Relaxed surfaces of InGa2AlO6 (C2/c)

Miller indices refer to the conventional cell with roughly a = 9.5 Å, b = 9.1 Å, c = 5.3 Å, beta = 98.2°. A slab's termination, or an adsorbate's site, needn't be the most stable one. Unless it was free, the lattice is the bulk crystal's, which may come from another functional.

A (110) slab (4 Al, 8 Ga, 4 In and 24 O atoms), relaxed in r2SCAN+rVV10:
40
Lattice="5.2434 0 0 0.6612 6.4586 0 0 0 27.0675" pbc="T T F"
O 3.861 1.167 7.152
In 3.832 5.918 7.867
O 2.917 4.005 8.02
Ga 3.936 2.488 8.388
O 1.931 6.263 8.613
O 0.525 2.859 8.817
Al 1.407 4.535 9.082
O 4.981 5.227 9.474
Ga 1.262 1.341 9.618
O 3.091 1.756 9.961
O 2.175 4.472 10.724
Ga 3.985 4.875 10.955
O 0.261 0.955 11.1
Al 3.924 1.701 11.69
O 4.779 3.415 11.756
O 3.892 6.313 12.118
Ga 1.329 3.702 12.199
O 2.386 2.289 12.565
In 1.306 0.518 12.857
O 1.2 5.052 13.462
O 4.705 1.407 13.605
In 4.598 5.94 14.211
O 3.519 4.17 14.502
O 2.013 0.145 14.95
Ga 4.576 2.757 14.868
O 1.126 3.044 15.312
Al 1.98 4.758 15.378
O 5.643 5.503 15.968
Ga 1.919 1.584 16.113
O 3.73 1.986 16.344
O 2.814 4.703 17.107
Ga 4.642 5.117 17.449
O 0.923 1.232 17.594
Al 4.497 1.924 17.985
O 5.38 3.599 18.251
O 3.974 0.195 18.454
Ga 1.969 3.97 18.68
O 2.988 2.454 19.048
In 2.072 0.54 19.2
O 2.044 5.291 19.915

A (22-1) slab (8 Al, 16 Ga, 8 In and 48 O atoms), relaxed in r2SCAN+rVV10:
80
Lattice="6.4924 0 0 -0.7661 11.7332 0 0 0 26.0333" pbc="T T F"
O 1.559 5.668 7.717
O 0.934 8.96 7.664
O 3.287 10.188 7.914
O -0.174 11.227 8.16
Ga 1.351 7.42 8.322
Al 1.597 10.513 8.275
O 2.823 0.763 8.358
O 5.564 2.506 8.431
In 0.885 1.456 8.637
In -0.215 4.5 8.701
O 4.404 5.508 8.693
Ga 4.78 10.44 8.795
Ga 2.72 4.966 8.964
O 1.685 3.456 9.106
Ga 4.197 1.482 9.306
O 0.004 6.591 9.453
Al 4.676 7.128 9.542
O 2.845 7.527 9.607
O 5.201 8.831 9.642
O 5.075 0.084 10.199
O 1.487 10.293 10.157
O 3.677 2.752 10.641
O 1.21 1.494 10.727
Ga 2.451 8.883 10.878
Al 1.833 3.158 11.026
O -0.023 3.967 10.995
O 2.409 5.068 11.006
Ga 0.995 11.622 11.328
In 0.443 6.005 11.441
O 4.838 6.725 11.361
In 5.654 8.842 11.677
Ga 5.054 3.107 11.819
O 1.142 7.993 11.895
O 3.734 9.688 11.885
Al 4.177 11.5 12.058
O -0.429 10.862 12.24
Ga 3.559 5.795 12.323
O 3.169 0.309 12.46
O 5.457 1.515 12.579
O 1.853 3.043 12.919
O 4.407 4.334 13.114
O 0.803 5.862 13.454
O 3.091 7.068 13.573
Ga 2.702 1.582 13.71
O 5.924 8.248 13.793
Al 1.317 7.611 13.975
O 1.76 9.422 14.149
O 4.352 11.118 14.139
Ga 1.207 4.271 14.214
In -0.16 10.268 14.357
In 5.817 1.372 14.592
O 1.422 0.652 14.672
Ga 4.499 7.488 14.706
O 3.852 2.31 15.027
O -0.209 3.41 15.038
Al 4.427 4.219 15.007
Ga 3.043 10.227 15.155
O 5.05 5.884 15.306
O 2.583 4.625 15.392
O 1.185 7.293 15.834
O 4.007 8.818 15.876
O 0.293 10.279 16.391
O 2.649 11.584 16.426
Al 1.585 0.249 16.492
O 6.257 0.786 16.58
Ga 2.064 5.895 16.728
O 4.576 3.921 16.928
Ga 3.54 2.411 17.069
Ga 0.714 8.671 17.238
O 1.856 1.87 17.34
In -0.017 2.877 17.333
In 5.376 5.922 17.396
O 0.697 4.871 17.603
O 3.437 6.614 17.676
Ga 4.144 11.69 17.711
Al 3.898 8.597 17.758
O 5.668 7.884 17.873
O 2.207 8.922 18.119
O 4.701 1.709 18.316
O 4.56 10.15 18.369

A (100) slab (6 Al, 12 Ga, 6 In and 36 O atoms), relaxed in r2SCAN+rVV10:
60
Lattice="5.2434 0 0 0 8.9656 0 0 0 27.0545" pbc="T T F"
O 3.312 3.765 7.599
O 0.69 5.201 7.599
O 0.254 2.325 7.708
O 2.876 6.641 7.708
O 3.158 1.008 7.827
Ga 1.518 3.586 7.79
Ga 4.14 5.38 7.79
O 0.536 7.958 7.827
In 1.283 0.742 8.64
In 3.904 8.223 8.64
Al 3.952 2.376 8.77
Al 1.33 6.59 8.77
O 2.175 2.575 9.584
O 4.797 6.39 9.584
O 4.694 0.953 9.933
O 2.072 8.013 9.933
O 4.686 3.679 10.072
O 2.064 5.287 10.072
Ga 1.22 3.698 10.635
Ga 3.841 5.267 10.635
Ga 4.599 0.822 11.766
Ga 1.978 8.143 11.766
O 1.158 0.775 12.298
O 3.779 8.19 12.298
O 3.535 2.114 12.512
O 1.23 3.576 12.466
O 3.852 5.39 12.466
O 0.913 6.851 12.512
Al 1.972 1.958 13.527
In 4.594 3.607 13.527
In 1.972 5.359 13.527
Al 4.594 7.007 13.527
O 0.409 2.114 14.543
O 3.031 6.851 14.543
O 2.714 3.576 14.589
O 0.092 5.39 14.589
O 2.786 0.775 14.756
O 0.165 8.19 14.756
Ga 4.588 0.822 15.289
Ga 1.966 8.143 15.289
Ga 2.724 3.698 16.42
Ga 0.103 5.267 16.42
O 4.502 3.679 16.982
O 1.88 5.287 16.982
O 4.494 0.953 17.121
O 1.872 8.013 17.121
O 1.769 2.575 17.47
O 4.39 6.39 17.47
Al 5.236 2.376 18.285
Al 2.614 6.59 18.285
In 2.662 0.742 18.415
In 0.04 8.223 18.415
O 0.787 1.008 19.228
O 3.408 7.958 19.228
O 3.69 2.325 19.347
Ga 2.426 3.586 19.264
Ga 5.047 5.38 19.264
O 1.069 6.641 19.347
O 0.632 3.765 19.456
O 3.254 5.201 19.456

A (130) slab (8 Al, 16 Ga, 8 In and 48 O atoms), relaxed in r2SCAN+rVV10:
80
Lattice="5.2434 0 0 1.9836 14.6513 0 0 0 27.5192" pbc="T T F"
O 2.636 1.302 7.222
O 5.725 12.976 7.485
O 5.127 3.118 7.821
Ga 3.681 0.072 8.006
Al 1.2 1.962 7.953
O 0.265 0.473 8.422
In 5.174 11.759 8.919
Ga 3.923 3.261 9.128
O 2.104 2.856 9.283
O 3.209 12.257 9.396
O 3.694 5.077 9.749
Ga 3.101 14.074 9.684
O 4.928 14.586 9.842
O 4.312 9.999 9.858
In 1.947 5.986 10.158
O 5.533 7.137 10.391
O 4.69 2.32 10.626
Al 2.781 10.959 10.601
O 6.314 11.688 10.679
Ga 1.249 2.74 10.915
Ga 5.397 8.939 10.905
O 1.99 9.322 11.097
O 2.148 14.404 11.204
Al 3.851 0.744 11.332
O 1.145 4.521 11.494
In 4.556 5.623 11.681
O 2.322 1.661 11.896
O 2.7 6.607 12.122
O 3.549 11.616 12.097
Ga 5.351 12.13 12.162
Ga 2.725 8.412 12.565
O 4.545 8.871 12.593
O 5.185 13.908 12.586
O 3.471 4.223 12.843
In 1.279 0.173 12.92
O 4.674 1.313 13.202
Al 1.899 5.073 13.324
O 5.566 6.027 13.504
O 6.167 11.12 13.481
Ga 4.513 3.06 13.743
Ga 2.714 11.591 13.776
O 1.059 3.532 14.038
O 1.661 8.625 14.016
Al 5.328 9.578 14.195
O 2.553 13.338 14.317
In 5.948 14.478 14.599
O 3.756 10.428 14.676
O 2.042 0.743 14.934
O 2.682 5.781 14.926
Ga 4.502 6.239 14.954
Ga 1.876 2.521 15.358
O 3.678 3.035 15.422
O 4.527 8.045 15.398
O 4.905 12.99 15.623
In 2.671 9.028 15.838
O 6.082 10.13 16.025
Al 3.376 13.907 16.188
O 5.079 0.247 16.316
O 5.237 5.329 16.423
Ga 1.83 5.712 16.614
Ga 5.978 11.911 16.604
O 0.913 2.964 16.841
Al 4.446 3.692 16.918
O 2.537 12.331 16.894
O 1.694 7.514 17.128
In 5.28 8.665 17.361
O 2.299 0.065 17.677
O 2.915 4.653 17.661
Ga 4.126 0.578 17.835
O 3.533 9.575 17.771
O 4.018 2.395 18.123
O 5.123 11.795 18.237
Ga 3.304 11.391 18.391
In 2.053 2.892 18.6
O 6.962 14.179 19.097
Ga 3.546 14.58 19.513
Al 6.027 12.69 19.566
O 2.1 11.534 19.698
O 1.502 1.676 20.035
O 4.591 13.35 20.297

A (110) slab (6 Al, 12 Ga, 6 In and 36 O atoms), relaxed in r2SCAN+rVV10 with the first 24 atoms held:
60
Lattice="5.2434 0 0 0.6612 6.4586 0 0 0 33.5219" pbc="T T F"
In 1.311 0.585 12.927
O 1.236 5.045 13.443
O 4.669 1.414 13.624
In 4.594 5.873 14.141
O 3.545 4.11 14.549
O 2.047 0.142 14.943
Ga 4.59 2.692 14.98
Al 1.972 4.735 15.322
O 1.153 3.007 15.353
O 5.643 5.53 15.918
Ga 1.969 1.543 16.171
O 3.775 1.928 16.472
O 2.791 4.766 17.049
Ga 4.597 5.151 17.35
O 0.923 1.165 17.604
Al 4.594 1.96 18.2
O 5.412 3.687 18.169
Ga 1.975 4.002 18.542
O 3.858 0.094 18.579
O 3.021 2.584 18.973
In 1.972 0.821 19.381
O 1.897 5.281 19.898
O 5.33 1.649 20.079
In 5.255 6.109 20.595
O 3.848 1.185 7.14
In 3.816 5.935 7.848
O 2.907 4.016 8.001
Ga 3.927 2.499 8.384
O 1.923 6.28 8.611
O 0.517 2.863 8.822
Al 1.397 4.544 9.059
O 4.973 5.243 9.451
Ga 1.257 1.346 9.637
O 3.092 1.763 9.96
O 2.169 4.48 10.692
Ga 3.971 4.897 10.928
O 0.271 0.971 11.134
Al 3.925 1.721 11.698
O 4.769 3.443 11.741
O 3.871 6.323 12.109
Ga 1.321 3.717 12.157
O 2.389 2.324 12.553
O 4.177 4.371 20.969
O 2.695 0.371 21.413
Ga 5.245 2.977 21.365
O 1.797 3.252 21.781
Al 2.641 4.973 21.824
O 1.052 5.723 22.388
Ga 2.595 1.797 22.594
O 4.396 2.215 22.83
O 3.474 4.932 23.562
Ga 5.309 5.348 23.885
O 1.593 1.451 24.071
Al 5.169 2.151 24.463
O 0.806 3.832 24.7
O 4.643 0.415 24.911
Ga 2.639 4.195 25.138
O 3.659 2.678 25.521
In 2.749 0.759 25.674
O 2.717 5.509 26.382
